Relaxed crystal structures

Pd15ZnBi4 (P4/mmm), relaxed in r2SCAN:
{"group": "P4/mmm", "cell": {"a": 4.081, "c": 20.042}, "sites": [["Pd", "1a", 0, 0, 0], ["Pd", "2e", 0, 0.5, 0.5], ["Pd", "2g", 0, 0, 0.1968], ["Pd", "2g", 0, 0, 0.3986], ["Pd", "4i", 0, 0.5, 0.0904], ["Pd", "4i", 0, 0.5, 0.2958], ["Zn", "1c", 0.5, 0.5, 0], ["Bi", "2h", 0.5, 0.5, 0.187], ["Bi", "2h", 0.5, 0.5, 0.3962]]}

Ca3Pd15Bi2 (P4/mmm), relaxed in r2SCAN:
{"group": "P4/mmm", "cell": {"a": 4.092, "c": 20.459}, "sites": [["Pd", "1a", 0, 0, 0], ["Pd", "2e", 0, 0.5, 0.5], ["Pd", "2g", 0, 0, 0.2021], ["Pd", "2g", 0, 0, 0.403], ["Pd", "4i", 0, 0.5, 0.1005], ["Pd", "4i", 0, 0.5, 0.302], ["Ca", "1c", 0.5, 0.5, 0], ["Ca", "2h", 0.5, 0.5, 0.1982], ["Bi", "2h", 0.5, 0.5, 0.3969]]}

Sr3Pd15Bi2 (P4/mmm), relaxed in r2SCAN:
{"group": "P4/mmm", "cell": {"a": 4.168, "c": 20.762}, "sites": [["Pd", "1a", 0, 0, 0], ["Pd", "2e", 0, 0.5, 0.5], ["Pd", "2g", 0, 0, 0.2097], ["Pd", "2g", 0, 0, 0.4065], ["Pd", "4i", 0, 0.5, 0.1033], ["Pd", "4i", 0, 0.5, 0.3108], ["Sr", "1c", 0.5, 0.5, 0], ["Sr", "2h", 0.5, 0.5, 0.2033], ["Bi", "2h", 0.5, 0.5, 0.4015]]}

Y3Pd15Bi2 (P4/mmm), relaxed in r2SCAN:
{"group": "P4/mmm", "cell": {"a": 4.093, "c": 20.512}, "sites": [["Pd", "1a", 0, 0, 0], ["Pd", "2e", 0, 0.5, 0.5], ["Pd", "2g", 0, 0, 0.2024], ["Pd", "2g", 0, 0, 0.4028], ["Pd", "4i", 0, 0.5, 0.1002], ["Pd", "4i", 0, 0.5, 0.3008], ["Y", "1c", 0.5, 0.5, 0], ["Y", "2h", 0.5, 0.5, 0.1977], ["Bi", "2h", 0.5, 0.5, 0.3979]]}

Ca3Pd15Bi2 (P63/mmc), relaxed in r2SCAN:
{"group": "P6_3/mmc", "cell": {"a": 5.778, "c": 23.754}, "sites": [["Ca", "2d", "2/3", "1/3", 0.25], ["Ca", "4e", 0, 0, 0.1524], ["Bi", "4f", "1/3", "2/3", 0.0553], ["Pd", "6h", 0.1759, 0.3518, 0.25], ["Pd", "12k", 0.5026, 1.0052, 0.1485], ["Pd", "12k", 0.8324, 0.6648, 0.0484]]}

La3Pd15Bi2 (P63/mmc), relaxed in r2SCAN:
{"group": "P6_3/mmc", "cell": {"a": 5.877, "c": 24.146}, "sites": [["La", "2d", "2/3", "1/3", 0.25], ["La", "4e", 0, 0, 0.1501], ["Bi", "4f", "1/3", "2/3", 0.0529], ["Pd", "6h", 0.1773, 0.3546, 0.25], ["Pd", "12k", 0.5032, 1.0064, 0.1468], ["Pd", "12k", 0.8321, 0.6642, 0.0474]]}

Y6Pd30Bi4H (P-6m2), no spin, relaxed in r2SCAN:
{"group": "P-6m2", "cell": {"a": 5.798, "c": 23.732}, "sites": [["H", "1a", 0, 0, 0], ["Y", "1e", "2/3", "1/3", 0], ["Y", "1d", "1/3", "2/3", 0.5], ["Y", "2g", 0, 0, 0.1003], ["Y", "2g", 0, 0, 0.4043], ["Bi", "2h", "1/3", "2/3", 0.1981], ["Bi", "2i", "2/3", "1/3", 0.3052], ["Pd", "3j", 0.1786, 0.8214, 0], ["Pd", "3k", 0.8244, 0.1756, 0.5], ["Pd", "6n", 0.5031, 0.4969, 0.1015], ["Pd", "6n", 0.8332, 0.1668, 0.2013], ["Pd", "6n", 0.1654, 0.8346, 0.2997], ["Pd", "6n", 0.4964, 0.5036, 0.3992]]}

Y3Pd15Bi2 (P63/mmc), no spin, relaxed in r2SCAN:
{"group": "P6_3/mmc", "cell": {"a": 5.791, "c": 23.681}, "sites": [["Y", "2d", "2/3", "1/3", 0.25], ["Y", "4e", 0, 0, 0.1538], ["Bi", "4f", "1/3", "2/3", 0.0535], ["Pd", "6h", 0.1755, 0.351, 0.25], ["Pd", "12k", 0.5032, 1.0064, 0.1488], ["Pd", "12k", 0.8342, 0.6684, 0.0494]]}

Ca3Pd15Bi2 (P-6m2), relaxed in r2SCAN:
{"group": "P-6m2", "cell": {"a": 5.766, "c": 23.802}, "sites": [["Ca", "1e", "2/3", "1/3", 0], ["Ca", "1d", "1/3", "2/3", 0.5], ["Ca", "2g", 0, 0, 0.097], ["Bi", "2g", 0, 0, 0.4086], ["Ca", "2h", "1/3", "2/3", 0.1996], ["Bi", "2i", "2/3", "1/3", 0.2938], ["Pd", "3j", 0.1749, 0.8251, 0], ["Pd", "3k", 0.8249, 0.1751, 0.5], ["Pd", "6n", 0.5014, 0.4986, 0.101], ["Pd", "6n", 0.8348, 0.1652, 0.1994], ["Pd", "6n", 0.1638, 0.8362, 0.3], ["Pd", "6n", 0.5001, 0.4999, 0.3965]]}

Ca3Pd15Bi2 (P63/mmc), relaxed in r2SCAN:
{"group": "P6_3/mmc", "cell": {"a": 5.835, "c": 23.371}, "sites": [["Ca", "2c", "1/3", "2/3", 0.25], ["Ca", "4f", "2/3", "1/3", 0.1521], ["Bi", "4f", "1/3", "2/3", 0.056], ["Pd", "6h", 0.8408, 0.6816, 0.25], ["Pd", "12k", 0.1593, 0.3186, 0.1488], ["Pd", "12k", 0.835, 0.67, 0.0484]]}

CaPd6Bi (P-6m2), relaxed in r2SCAN:
{"group": "P-6m2", "cell": {"a": 5.795, "c": 14.182}, "sites": [["Ca", "1e", "2/3", "1/3", 0], ["Ca", "2g", 0, 0, 0.1603], ["Bi", "2h", "1/3", "2/3", 0.3279], ["Bi", "1f", "2/3", "1/3", 0.5], ["Pd", "3j", 0.1764, 0.8236, 0], ["Pd", "6n", 0.5026, 0.4974, 0.1703], ["Pd", "6n", 0.8334, 0.1666, 0.3353], ["Pd", "3k", 0.1638, 0.8362, 0.5]]}

Ca3Pd15Bi2 (P63/mmc), relaxed in BEEF-vdW:
{"group": "P6_3/mmc", "cell": {"a": 5.896, "c": 24.195}, "sites": [["Ca", "2d", "2/3", "1/3", 0.25], ["Ca", "4e", 0, 0, 0.1523], ["Bi", "4f", "1/3", "2/3", 0.0545], ["Pd", "6h", 0.1748, 0.3496, 0.25], ["Pd", "12k", 0.5023, 1.0046, 0.1486], ["Pd", "12k", 0.8327, 0.6654, 0.0486]]}
